Relaxed structures: amorphous Ge18Se82

A learned potential made each cell by melting and quenching, and set its density. DFT then relaxed only the atoms.

A cell of the glass (Ge14Se65), relaxed in r2SCAN-D3:
79
Lattice="13.6804 0 0 0 13.6804 0 0 0 13.6804" pbc="T T T"
Se 1.471 0.782 0.06
Se 4.803 5.154 0.06
Se 8.52 3.948 0.154
Ge 6.678 9.475 0.375
Ge 3.091 12.754 0.431
Se 10.338 2.565 0.633
Ge 6.776 2.634 1.158
Se 7.691 7.612 1.44
Se 3.088 9.257 1.377
Se 7.328 0.431 1.812
Se 5.078 10.385 1.898
Se 1.466 5.86 2.036
Ge 3.752 5.228 2.187
Se 11.404 0.194 2.372
Ge 1.159 0.325 2.377
Se 11.753 7.36 2.521
Se 10.878 9.537 2.527
Se 3.297 13.035 2.782
Se 13.174 12.382 2.86
Ge 8.702 8.842 3.225
Se 6.426 3.614 3.3
Se 4.121 3.252 3.432
Se 4.537 7.11 3.468
Se 0.705 2.281 3.635
Se 10.679 3.767 3.787
Se 7.438 10.769 3.86
Ge 12.071 1.837 3.991
Se 1.103 5.698 4.341
Se 0.575 9.234 4.505
Se 9.21 12.119 4.663
Ge 11.298 7.109 4.845
Se 8.945 7.386 5.088
Se 3.251 6.47 5.297
Se 1.947 10.681 5.59
Se 11.652 4.884 5.673
Se 12.42 8.813 6.054
Se 11.557 1.344 6.266
Se 6.334 4.697 6.505
Se 12.739 13.118 6.828
Se 8.814 12.127 6.959
Se 4.392 3.455 7.092
Se 3.305 9.382 7.119
Se 5.321 13.489 7.108
Se 1.318 0.217 7.193
Se 7.571 0.396 7.374
Se 0.951 6.577 7.65
Se 1.194 2.278 8.179
Ge 6.707 5.623 8.646
Se 6.128 7.923 8.633
Se 10.185 9.498 8.761
Se 2.64 5.557 8.941
Se 12.726 6.04 8.944
Se 3.291 10.917 8.91
Se 5.366 11.912 8.913
Se 5.241 2.441 9.018
Se 9.039 5.611 9.04
Se 0.258 9.641 9.745
Se 8.558 10.462 10.168
Se 5.514 4.412 10.318
Ge 11.769 10.216 10.394
Se 11.715 12.593 10.372
Se 0.973 1.651 10.488
Se 10.957 2.528 10.527
Ge 0.071 7.444 10.586
Ge 7.369 8.439 10.572
Se 2.283 6.748 11.008
Se 8.738 6.562 11.162
Se 13.081 3.102 11.348
Se 8.004 0.678 11.585
Se 5.569 8.78 12.097
Ge 10.2 1.185 12.35
Se 11.184 9.294 12.509
Se 4.861 13.15 12.539
Se 12.8 7.568 12.739
Se 11.653 13.035 12.699
Se 2.09 10.703 13.423
Ge 7.087 13.107 13.391
Se 4.812 2.797 13.506
Se 8.349 11.101 13.638

A cell of the glass (Ge15Se67), relaxed in r2SCAN-D3:
82
Lattice="13.8463 0 0 0 13.8463 0 0 0 13.8463" pbc="T T T"
Se 10.201 4.875 0.255
Se 3.662 13.054 0.317
Se 12.901 7.446 0.395
Se 0.67 10.559 0.596
Se 8.423 13.521 0.619
Ge 5.89 5.452 0.819
Ge 5.623 8.518 0.904
Se 10.475 9.979 0.903
Se 10.521 2.723 0.992
Se 0.686 2.177 1.342
Ge 5.067 11.514 1.463
Se 13.491 12.43 1.543
Se 7.311 7.103 1.788
Se 4.549 4.281 2.382
Se 4.139 9.571 2.445
Se 13.687 5.115 3.024
Se 6.321 12.856 2.99
Se 1.318 3.264 3.3
Se 10.876 2.784 3.362
Se 3.795 6.216 3.471
Se 8.374 9.417 3.567
Se 12.479 9.009 3.975
Se 9.219 1.331 4.067
Se 7.329 2.808 4.06
Se 9.329 11.473 4.114
Se 11.17 7.114 4.429
Se 5.119 12.663 5.015
Se 12.67 12.638 5.149
Ge 13.032 5.797 5.191
Ge 11.295 10.671 5.208
Se 4.325 0.99 5.295
Se 4.732 6.198 5.61
Se 7.029 6.725 5.655
Se 7.235 9.039 5.677
Se 6.172 2.275 6.007
Se 12.55 3.749 6.279
Se 0.863 7.113 6.316
Se 10.742 9.929 7.401
Ge 13.202 12.707 7.439
Se 9.542 2.594 7.563
Se 2.019 3.86 7.582
Se 9.73 11.997 7.865
Se 0.907 0.546 8.04
Ge 11.069 4.335 8.038
Se 10.239 6.558 7.993
Se 3.528 8.776 8.237
Se 0.562 10.796 8.236
Se 0.994 5.885 8.278
Se 6.85 8.08 8.796
Se 3.878 3.401 8.904
Se 11.45 13.193 8.935
Se 4.808 6.969 9.033
Se 4.077 12.385 9.027
Se 6.746 0.908 9.208
Ge 1.748 12.557 9.297
Ge 8.403 2.573 9.632
Se 7.67 4.808 9.969
Ge 4.281 10.224 9.956
Ge 11.237 6.641 10.177
Se 11.922 4.357 10.261
Se 13.263 7.9 10.332
Se 2.96 1.906 10.53
Se 6.557 9.706 10.484
Se 12.439 9.959 11.1
Se 6.134 0.284 11.4
Se 5.93 4.163 11.413
Se 9.671 1.858 11.503
Se 9.44 11.813 11.459
Se 1.049 13.122 11.504
Se 9.743 7.46 11.828
Se 2.924 9.667 11.845
Ge 8.339 13.828 12.109
Se 3.399 2.733 12.678
Ge 11.422 8.793 12.916
Ge 2.211 11.628 12.943
Se 12.385 5.379 13.332
Se 4.578 6.918 13.342
Se 1.345 3.61 13.451
Se 6.937 3.685 13.482
Ge 10.146 12.046 13.703
Se 12.149 13.371 13.739
Se 6.531 10.465 13.768

A cell of the glass (Ge14Se65), relaxed in r2SCAN-D3:
79
Lattice="13.6804 0 0 0 13.6804 0 0 0 13.6804" pbc="T T T"
Se 0.723 1.487 0.111
Se 8.815 7.752 0.228
Se 13.35 13.086 0.22
Ge 8.489 0.464 0.349
Se 12.866 8.437 0.469
Se 13.525 4.622 0.554
Se 5.299 9.075 0.699
Se 7.714 2.596 1.039
Ge 6.638 7.154 1.076
Se 0.53 6.708 1.388
Se 8.908 10.631 1.357
Se 3.851 2.656 1.711
Se 1.886 1.551 2.229
Se 3.478 4.931 2.324
Se 12.401 9.777 2.314
Se 9.131 12.905 2.272
Se 11.289 1.852 2.535
Ge 12.217 4.055 2.488
Se 10.203 5.291 2.535
Se 3.678 11.885 2.462
Se 5.844 12.679 2.623
Ge 9.268 3.117 2.752
Ge 4.399 9.64 2.801
Se 10.154 9.516 2.961
Se 7.105 6.382 3.263
Se 2.662 8.138 3.446
Ge 5.228 5.065 3.955
Se 5.974 2.827 4.44
Se 13.407 4.443 4.524
Se 5.734 9.491 4.76
Se 8.217 3.181 4.936
Se 12.007 6.227 5.127
Se 6.163 13.185 5.056
Se 2.709 0.948 5.425
Ge 3.932 8.102 5.45
Se 13.666 7.826 5.728
Se 4.091 12.756 5.878
Se 4.478 5.891 6.068
Se 12.162 11.17 6.288
Se 8.694 9.974 6.717
Se 9.705 0.19 6.988
Ge 12.269 9.014 7.225
Se 2.716 9.201 7.17
Se 9.995 8.185 7.523
Ge 10.197 11.637 7.517
Ge 2.804 1.814 7.628
Se 1.309 3.663 7.656
Se 11.121 3.145 7.776
Se 5.063 2.379 8.135
Se 13.667 0.031 8.182
Se 4.611 10.162 8.223
Ge 13.221 2.325 8.54
Se 11.695 5.293 8.553
Se 8.03 0.47 8.65
Se 2.118 0.174 9.21
Se 13.369 9.372 9.324
Se 0.966 7.417 9.496
Se 5.75 5.684 9.569
Se 10.589 11.449 9.85
Se 5.258 1.025 10
Se 4.659 9.357 10.395
Se 3.665 5.888 10.538
Ge 9.011 13.054 10.578
Ge 12.194 4.754 10.811
Se 13.068 2.553 10.891
Se 2.919 3.631 11.078
Se 8.687 4.022 11.059
Ge 7.159 5.781 11.498
Se 0.165 6.391 11.45
Se 8.087 7.966 11.686
Se 3.857 11.115 11.73
Se 7.363 11.716 11.654
Se 4.719 2.495 11.882
Se 0.231 11.797 12.031
Se 10.089 0.636 12.279
Se 10.457 4.711 12.449
Se 1.877 10.268 12.695
Se 6.448 13.331 13.081
Se 5.825 5.392 13.415

A cell of the glass (Ge15Se67), relaxed in r2SCAN-D3:
82
Lattice="13.8463 0 0 0 13.8463 0 0 0 13.8463" pbc="T T T"
Se 13.833 7.803 -0.001
Se 10.543 6.847 0.119
Se 3.795 6.899 0.179
Se 8.842 1.597 0.599
Se 5.434 3.64 0.821
Se 2.207 0.553 0.869
Ge 9.058 3.925 1.124
Ge 1.956 7.983 1.27
Se 2.574 10.259 1.277
Se 7.082 5.234 1.482
Se 12.394 6.411 1.474
Se 1.829 4.379 1.84
Ge 0.475 11.189 1.883
Se 3.973 3.418 2.602
Se 8.78 12.15 2.615
Ge 8.197 0.59 2.66
Se 5.813 0.491 2.752
Se 10.714 4.501 2.833
Se 7.362 8.312 3.015
Se 12.682 9.933 3.031
Se 0.458 3.008 3.101
Se 11.395 0.788 3.485
Se 1.914 7.042 3.497
Se 5.004 11.07 3.539
Se 0.97 12.823 3.528
Se 5.514 7.181 3.916
Ge 7.224 11.468 4.302
Se 9.261 1.765 4.404
Se 9.248 5.474 4.444
Ge 13.05 11.663 4.642
Ge 4.495 9.147 4.815
Se 2.124 8.955 4.873
Se 8.298 9.39 4.865
Ge 5.845 0.869 5.083
Se 6.933 2.887 5.306
Se 0.414 4.005 5.334
Se 11.431 13.185 5.335
Se 12.692 7.142 5.507
Se 3.534 0.969 5.591
Ge 10.997 5.577 6.057
Se 12.183 3.495 6.234
Se 7.025 12.904 6.196
Se 11.562 9.142 6.283
Se 13.314 10.569 6.776
Se 5.339 9.217 7.064
Se 7.652 6.354 7.214
Se 4.5 4.424 7.528
Ge 3.724 2.17 7.61
Se 8.072 2.446 7.97
Se 9.838 6.221 8.06
Se 3.697 10.501 8.131
Ge 6.753 4.396 8.311
Se 0.889 7.745 8.295
Se 8.828 11.175 8.285
Se 1.493 2.406 8.392
Se 4.603 0.794 9.321
Ge 2.711 8.758 9.449
Se 7.064 11.407 9.803
Se 10.037 9.748 9.856
Se 13.163 7.878 10.061
Se 9.161 2.423 10.194
Se 4.345 7.175 10.166
Ge 2.507 1.427 10.294
Se 12.342 5.795 10.488
Se 8.227 8.001 10.627
Se 6.78 4.992 10.657
Se 13.256 2.634 11.047
Se 1.457 13.271 11.017
Se 8.29 12.615 11.319
Se 7.305 2.865 11.503
Se 2.129 9.672 11.587
Se 0.192 4.711 11.81
Se 10.112 11.056 11.763
Se 3.073 2.939 12.055
Ge 3.998 8.357 12.183
Se 5.696 10.012 12.619
Se 7.612 8.651 12.714
Se 12.545 1.497 12.952
Se 10.087 4.783 12.984
Ge 0.514 13.787 13.116
Se 3.942 1.115 13.246
Se 13.102 11.927 13.834

A cell of the glass (Ge14Se65), relaxed in r2SCAN-D3:
79
Lattice="13.6804 0 0 0 13.6804 0 0 0 13.6804" pbc="T T T"
Se 5.966 4.865 0.33
Se 10.107 3.142 0.702
Se 6.476 12.885 0.837
Se 8.826 13.117 0.767
Se 3.499 11.194 1.007
Se 1.354 0.682 1.151
Se 0.008 3.479 1.198
Se 4.559 6.708 1.235
Se 11.701 4.533 1.739
Se 12.625 7.472 1.77
Se 6.319 3.577 2.16
Ge 2.782 12.974 2.421
Se 8.481 9.548 2.632
Ge 9.243 11.803 2.681
Se 3.248 5.736 2.805
Se 11.566 12.179 3.023
Se 13.667 9.08 3.167
Se 4.444 0.76 3.277
Se 7.887 4.941 3.351
Se 4.884 10.009 3.917
Se 2.717 2.117 4.112
Se 1.434 12.164 4.217
Se 11.997 10.24 4.29
Ge 7.154 10.326 4.44
Se 7.94 12.557 4.536
Se 4.437 6.506 4.807
Se 13.006 6.257 4.973
Se 9.861 2.426 5.299
Ge 7.848 3.704 5.382
Se 6.038 2.259 5.849
Se 13.413 4.047 5.835
Se 10.758 6.358 5.813
Ge 4.173 9.955 6.2
Ge 2.318 12.951 6.239
Se 2.074 8.86 6.251
Se 2.549 1.626 6.411
Ge 11.11 4.072 6.417
Se 3.478 5.32 6.57
Se 7.657 9.432 6.625
Se 4.365 12.118 7.11
Se 7.47 5.223 7.165
Ge 5.375 4.035 7.318
Se 5.633 8.442 7.287
Se 12.231 9.347 7.485
Se 0.587 12.406 7.75
Ge 0.821 10.047 7.865
Se 11.295 0.401 8.82
Se 10.769 3.961 8.775
Se 9.56 1.995 9.067
Se 1.431 4.095 9.054
Se 7.747 11.525 9.288
Se 0.139 6.125 9.387
Se 5.059 3.158 9.543
Se 8.116 7.53 9.54
Se 11.778 8.266 9.483
Se 1.523 9.814 10.103
Se 3.909 6.773 10.304
Se 12.787 1.129 10.445
Ge 3.285 4.484 10.449
Ge 1.673 7.493 10.607
Ge 7.974 9.618 10.705
Se 11.558 10.287 10.785
Se 2.574 0.154 11.038
Se 7.944 13.115 11.004
Se 4.707 10.945 11.327
Se 7.881 6.363 11.551
Se 10.545 3.844 12.181
Se 9.81 9.81 12.232
Ge 5.87 12.82 12.189
Se 4.352 0.972 12.324
Se 10.125 6.14 12.292
Se 6.186 9.397 12.278
Se 12.503 13.344 12.303
Se 0.386 3.657 12.511
Se 2.783 3.887 12.713
Ge 1.138 13.098 12.853
Se 1.452 7.356 12.96
Se 12.902 8.176 13.244
Se 1.44 10.863 13.605

A cell of the glass (Ge14Se64), relaxed in r2SCAN-D3:
78
Lattice="13.6204 0 0 0 13.6204 0 0 0 13.6204" pbc="T T T"
Se 11.333 8.247 0.013
Se 3.521 1.474 0.134
Ge 3.34 9.544 0.237
Se 4.361 11.668 0.286
Se 10.179 12.231 0.302
Se 1.036 10.137 0.395
Ge 11.784 0.345 0.603
Ge 3.206 3.585 1.127
Ge 6.69 4.435 1.211
Se 13.334 4.655 1.235
Se 7.959 8.917 1.492
Se 0.841 6.715 1.709
Se 3.981 8.076 2.001
Se 11.318 9.136 2.196
Se 8.739 4.837 2.337
Se 1.22 3.388 2.467
Se 3.829 11.916 2.569
Se 4.891 4.152 2.716
Ge 6.002 8.982 2.846
Se 12.427 0.512 2.893
Ge 8.47 7.124 2.956
Se 10.847 2.108 3.531
Se 5.853 11.25 3.545
Se 10.76 7.414 3.66
Se 10.098 12.075 3.852
Se 7.152 1.084 4.272
Se 6.653 7.372 4.47
Se 0.368 11.012 4.485
Ge 9.412 0.575 4.699
Se 8.44 11.007 5.159
Se 0.046 8.799 5.304
Se 2.016 1.681 5.714
Se 3.347 11.862 5.872
Se 3.294 7.045 6.16
Se 13.117 12.311 6.238
Se 9.614 9.451 6.427
Ge 6.211 0.98 6.45
Se 4.953 3.008 6.667
Se 6.911 4.288 6.752
Ge 1.626 13.216 6.785
Se 0.448 2.986 6.891
Se 9.928 0.716 6.991
Se 9.541 6.445 7.119
Se 1.446 8.35 7.052
Se 5.185 12.564 7.193
Se 10.731 4.636 8.104
Se 7.87 0.844 8.166
Se 4.302 6.779 8.207
Se 6.142 8.272 8.256
Se 9.316 10.028 8.728
Ge 7.859 6.697 8.849
Se 12.689 5.565 8.857
Se 1.871 0.044 9.075
Ge 0.504 1.978 9.053
Se 7.166 4.457 9.167
Se 11.869 1.515 9.645
Se 11.32 9.451 9.796
Se 5.462 0.933 10.446
Se 6.258 11.018 10.354
Se 3.958 10.509 10.506
Se 12.14 11.478 10.636
Se 8.795 7.394 10.922
Se 1.117 3.109 11.054
Se 12.256 5.983 11.183
Se 4.287 4.308 11.259
Se 0.6 7.348 11.322
Se 10.192 12.397 11.562
Se 3.806 8.524 11.747
Se 6.681 12.899 11.658
Ge 12.851 1.877 11.771
Se 8.191 5.412 12.009
Ge 5.15 2.353 12.304
Se 0.057 13.549 12.868
Se 2.934 5.205 13.022
Se 6.349 6.194 13.32
Se 11.207 2.504 13.369
Se 7.225 2.531 13.474
Ge 0.073 8.049 13.535
